Relaxed structures: Im-3m Mo(110) on F-43m GaP(110)

6 cells of Mo(110) on 2 of GaP(110), with [1-1-1] along [001]; the film is strained by −0.4% and −0.4% in the plane and +0.3% along its normal. The learned potential PET-MAD placed the film on the substrate, for up to three pairs of terminations. DFT then relaxed up to 6 Å on each side of the interface, with the rest of the substrate held and the rest of the film rigid, and the same atoms of each slab alone.

The strained slab of Im-3m Mo(110) alone (Mo36), relaxed in r2SCAN+rVV10:
36
Lattice="0 5.4344 0 -7.6854 0 0 0 0 24" pbc="T T F"
Mo -5.436 0.153 6.503
Mo -0.312 1.059 6.503
Mo -2.874 1.965 6.503
Mo -5.436 2.87 6.503
Mo -0.312 3.776 6.503
Mo -2.874 4.682 6.503
Mo -1.592 0.154 8.633
Mo -4.154 1.059 8.633
Mo -6.716 1.965 8.633
Mo -1.592 2.871 8.633
Mo -4.154 3.777 8.633
Mo -6.716 4.682 8.633
Mo -5.435 0.154 10.874
Mo -0.311 1.059 10.874
Mo -2.873 1.965 10.874
Mo -5.435 2.871 10.874
Mo -0.311 3.777 10.874
Mo -2.873 4.682 10.874
Mo -1.593 0.154 13.108
Mo -4.154 1.059 13.108
Mo -6.716 1.965 13.108
Mo -1.593 2.871 13.108
Mo -4.154 3.777 13.108
Mo -6.716 4.682 13.108
Mo -5.434 0.155 15.338
Mo -0.31 1.06 15.338
Mo -2.872 1.966 15.338
Mo -5.434 2.872 15.338
Mo -0.31 3.778 15.338
Mo -2.872 4.683 15.338
Mo -1.591 0.153 17.47
Mo -4.153 1.059 17.47
Mo -6.715 1.964 17.47
Mo -1.591 2.87 17.47
Mo -4.153 3.776 17.47
Mo -6.715 4.682 17.47
